Relaxed structures: R-3m MgB9N(0001) on I41/amd SrCu2O2(100)

2 cells of MgB9N(0001) on 1 of SrCu2O2(100), with [1-210] along [010]; the film is strained by +3.7% and −1.1% in the plane and −0.5% along its normal. The learned potential PET-MAD placed the film on the substrate, for up to three pairs of terminations. DFT then relaxed up to 6 Å on each side of the interface, with the rest of the substrate held and the rest of the film rigid, and the same atoms of each slab alone.

The interface (108 B, 28 Cu, 12 Mg, 12 N, 28 O and 14 Sr atoms), relaxed in r2SCAN+rVV10:
202
Lattice="5.4182 0 0 0 9.8326 0 0 0 51.2" pbc="T T F"
Cu 5.415 0.547 6.784
O 5.417 2.386 7.241
Sr 0.001 4.889 7.343
Cu 1.364 8.477 7.309
Cu 4.051 8.473 7.312
Sr 2.707 2.336 7.367
O 2.704 4.696 7.378
O 0 7.284 7.486
O 2.708 9.695 7.489
Cu 2.71 5.971 8.656
Cu 0 1.541 8.951
O 2.71 2.389 10.042
Cu 1.355 3.643 10.034
Cu 4.063 3.644 10.035
O 2.712 7.276 9.977
Sr 5.417 7.349 10.034
O 5.416 0.026 10.086
O 0 4.889 10.071
Sr 2.709 9.758 10.059
Cu 2.71 6.097 11.378
Cu 0.001 1.19 11.476
O 2.709 0.013 12.774
O 0 2.471 12.774
Sr 2.709 2.458 12.774
Sr 0 4.916 12.774
O 2.709 4.903 12.774
O 0 7.361 12.774
Cu 1.355 8.604 12.774
Cu 4.064 8.604 12.774
Cu 0 1.229 14.128
Cu 2.709 6.145 14.128
Sr 2.709 0 15.483
O 2.709 2.445 15.483
Cu 1.355 3.687 15.483
Cu 4.064 3.687 15.483
O 0 4.929 15.483
Sr 0 7.374 15.483
O 2.709 7.388 15.483
O 0 9.819 15.483
Cu 0 1.229 16.837
Cu 2.709 6.145 16.837
O 2.709 0.013 18.192
O 0 2.471 18.192
Sr 2.709 2.458 18.192
Sr 0 4.916 18.192
O 2.709 4.903 18.192
O 0 7.361 18.192
Cu 1.355 8.604 18.192
Cu 4.064 8.604 18.192
Cu 0.01 1.228 19.546
Cu 2.739 6 19.678
Sr 2.737 9.686 20.736
O 2.725 2.41 20.793
Cu 1.383 3.674 20.863
Cu 4.065 3.677 20.86
O 0.016 4.905 20.911
O 0.021 9.769 20.853
O 2.764 7.121 21.137
Sr 0.085 7.37 21.123
Cu 0.012 1.081 22.289
Cu 2.733 5.823 22.459
O 2.55 9.684 23.058
Sr 2.752 2.216 23.36
Sr 0.017 4.869 23.543
O 5.384 2.393 23.564
Cu 3.992 8.772 23.651
O 2.67 4.629 23.866
O 0.035 7.717 23.936
Cu 1.284 9.206 24.47
Cu 0.092 2.034 25.398
B 1.766 0.775 25.873
Mg 2.661 4.352 25.899
Mg 5.318 7.732 25.982
B 3.246 0.957 26.336
B 5.374 4.157 26.272
B 0.735 5.559 26.326
B 4.583 5.552 26.316
B 2.34 9.135 26.267
B 2.653 7.865 27.348
B 0.878 1.327 27.358
B 4.475 1.333 27.374
B 5.39 2.881 27.37
B 1.788 6.292 27.377
B 3.525 6.302 27.36
N 2.674 3.567 28.063
N 5.368 8.451 28.073
B 5.377 0.128 28.377
B 1.429 2.747 28.376
B 3.92 2.758 28.378
B 2.664 5.072 28.432
B 1.209 7.673 28.407
B 4.106 7.682 28.402
B 1.414 0.997 29.039
B 5.386 3.599 29.027
B 4.114 5.931 29.041
B 2.669 8.52 29.046
B 3.932 0.993 29.058
B 1.219 5.927 29.052
N 2.671 0.203 29.376
N 5.376 5.121 29.364
B 0.853 2.397 30.049
B 5.385 0.834 30.073
B 4.493 2.398 30.052
B 2.67 5.762 30.091
B 1.784 7.321 30.068
B 3.552 7.316 30.068
B 1.806 3.033 31.297
B 3.538 3.036 31.298
B 2.671 4.563 31.318
B 4.515 7.949 31.297
B 0.829 7.952 31.298
B 5.381 9.479 31.318
Mg 2.665 0.225 31.463
Mg 5.375 5.141 31.463
Mg 5.378 1.925 32.584
Mg 2.668 6.842 32.584
B 2.666 2.501 32.733
B 1.804 4.031 32.748
B 5.375 7.418 32.733
B 4.513 8.947 32.748
B 3.534 4.029 32.752
B 0.824 8.946 32.752
B 2.669 1.299 33.966
B 0.845 4.653 33.989
B 4.494 4.652 33.991
B 5.378 6.215 33.966
B 1.785 9.568 33.991
B 3.554 9.569 33.989
N 5.379 1.925 34.676
N 2.67 6.841 34.676
B 1.225 1.13 35.009
B 4.115 1.131 35.007
B 5.38 3.441 35.017
B 1.406 6.047 35.007
B 3.934 6.046 35.009
B 2.671 8.357 35.017
B 2.669 1.983 35.649
B 5.378 6.899 35.649
B 1.407 4.294 35.657
B 3.934 4.294 35.659
B 1.225 9.21 35.659
B 4.116 9.21 35.657
N 2.671 3.499 35.989
N 5.38 8.415 35.989
B 1.787 0.773 36.676
B 3.556 0.771 36.675
B 5.38 4.126 36.7
B 0.847 5.688 36.675
B 4.496 5.69 36.676
B 2.671 9.042 36.7
B 0.829 1.397 37.916
B 4.515 1.394 37.915
B 5.381 2.924 37.936
B 1.806 6.311 37.915
B 3.538 6.314 37.916
B 2.671 7.84 37.936
Mg 2.665 3.503 38.081
Mg 5.375 8.419 38.081
Mg 2.668 0.287 39.203
Mg 5.378 5.203 39.203
B 5.375 0.863 39.351
B 0.824 2.391 39.37
B 4.513 2.392 39.365
B 2.666 5.779 39.351
B 1.804 7.309 39.365
B 3.534 7.307 39.37
B 1.784 3.027 40.604
B 3.557 3.028 40.603
B 2.67 4.58 40.571
B 0.848 7.944 40.603
B 4.493 7.943 40.604
B 5.379 9.496 40.571
N 2.67 0.309 41.297
N 5.379 5.226 41.297
B 1.218 4.42 41.637
B 4.122 4.419 41.637
B 1.413 9.336 41.637
B 3.927 9.337 41.637
B 2.671 1.831 41.653
B 5.38 6.747 41.653
B 5.379 0.354 42.222
B 2.67 5.271 42.222
B 1.227 2.681 42.275
B 4.116 2.681 42.274
B 1.407 7.597 42.274
B 3.936 7.597 42.275
N 5.381 1.874 42.528
N 2.672 6.791 42.528
B 1.792 4.063 43.34
B 3.549 4.063 43.337
B 0.84 8.979 43.337
B 4.501 8.98 43.34
B 2.671 2.536 43.353
B 5.38 7.453 43.353
B 4.589 4.766 44.45
B 1.88 9.682 44.45
B 2.67 1.259 44.464
Mg 5.383 1.356 44.53
B 0.751 4.769 44.451
B 5.379 6.176 44.464
Mg 2.674 6.272 44.53
B 3.46 9.686 44.451

The strained slab of R-3m MgB9N(0001) alone (108 B, 12 Mg and 12 N atoms), relaxed in r2SCAN+rVV10:
132
Lattice="5.4182 0 0 0 9.8326 0 0 0 32" pbc="T T F"
B 0.006 4.017 6.673
B 1.914 0.7 6.844
B 3.517 0.7 6.845
Mg 2.715 3.004 6.765
Mg 0.006 9.14 6.771
B 2.716 9.11 6.855
B 0.922 5.205 7.064
B 4.509 5.205 7.064
B 2.716 7.778 7.923
B 0.893 1.37 8.021
B 4.538 1.37 8.022
B 1.818 6.218 8.01
B 3.613 6.218 8.01
B 0.006 2.926 8.07
N 2.715 3.516 8.795
N 0.007 8.454 8.757
B 1.259 7.63 9.025
B 4.173 7.629 9.025
B 0.006 0.137 9.107
B 1.455 2.727 9.102
B 3.975 2.727 9.103
B 2.716 5.031 9.079
B 2.716 8.479 9.645
B 1.458 0.985 9.713
B 3.973 0.985 9.714
B 0.006 3.574 9.735
B 1.263 5.905 9.717
B 4.169 5.905 9.716
N 2.715 0.171 10.019
N 0.007 5.099 10.052
B 0.889 2.368 10.748
B 4.542 2.368 10.749
B 1.832 7.298 10.714
B 3.6 7.297 10.713
B 0.007 0.82 10.763
B 2.716 5.739 10.751
B 1.85 3.01 11.965
B 3.583 3.013 11.966
B 2.716 4.539 11.987
B 0.874 7.929 11.966
B 4.559 7.926 11.965
B 0.007 9.456 11.987
Mg 2.71 0.202 12.131
Mg 0.001 5.118 12.131
Mg 0.004 1.902 13.253
Mg 2.713 6.818 13.253
B 2.711 2.478 13.401
B 1.849 4.008 13.416
B 3.578 4.006 13.42
B 0.001 7.394 13.401
B 0.869 8.922 13.42
B 4.558 8.924 13.416
B 2.714 1.276 14.634
B 0.005 6.192 14.634
B 0.89 4.63 14.657
B 4.538 4.628 14.659
B 1.829 9.545 14.659
B 3.599 9.546 14.657
N 0.005 1.902 15.345
N 2.714 6.818 15.345
B 1.269 1.106 15.677
B 4.159 1.107 15.675
B 0.006 3.417 15.685
B 1.45 6.024 15.675
B 3.978 6.023 15.677
B 2.716 8.334 15.685
B 2.714 1.959 16.317
B 1.452 4.271 16.326
B 3.978 4.271 16.328
B 0.004 6.875 16.317
B 1.269 9.187 16.328
B 4.161 9.187 16.326
N 2.715 3.475 16.658
N 0.006 8.392 16.658
B 1.832 0.75 17.345
B 3.6 0.748 17.343
B 0.891 5.664 17.343
B 4.541 5.666 17.345
B 0.006 4.102 17.368
B 2.715 9.018 17.368
B 0.874 1.374 18.584
B 4.559 1.371 18.583
B 0.007 2.901 18.605
B 1.85 6.287 18.583
B 3.583 6.29 18.584
B 2.716 7.817 18.605
Mg 2.71 3.479 18.75
Mg 0.001 8.396 18.75
Mg 2.713 0.263 19.871
Mg 0.004 5.18 19.871
B 0.001 0.839 20.019
B 0.869 2.367 20.038
B 4.558 2.369 20.034
B 2.711 5.755 20.019
B 1.849 7.285 20.034
B 3.578 7.284 20.038
B 2.715 4.556 21.239
B 0.006 9.472 21.239
B 1.829 3.003 21.272
B 3.601 3.005 21.271
B 0.892 7.921 21.271
B 4.538 7.92 21.272
N 2.714 0.286 21.965
N 0.005 5.202 21.965
B 2.716 1.807 22.321
B 1.263 4.397 22.305
B 4.167 4.396 22.305
B 0.007 6.724 22.321
B 1.458 9.312 22.305
B 3.972 9.313 22.305
B 0.005 0.331 22.891
B 1.271 2.658 22.943
B 4.161 2.657 22.942
B 2.715 5.247 22.891
B 1.452 7.574 22.942
B 3.98 7.574 22.943
N 0.007 1.851 23.197
N 2.716 6.767 23.197
B 2.715 2.513 24.021
B 1.837 4.04 24.008
B 3.594 4.039 24.005
B 0.006 7.429 24.021
B 0.884 8.956 24.005
B 4.546 8.956 24.008
B 2.714 1.236 25.132
B 0.796 4.746 25.119
B 4.634 4.742 25.118
B 0.005 6.152 25.132
B 1.925 9.659 25.118
B 3.505 9.662 25.119
Mg 0.009 1.333 25.198
Mg 2.718 6.249 25.198
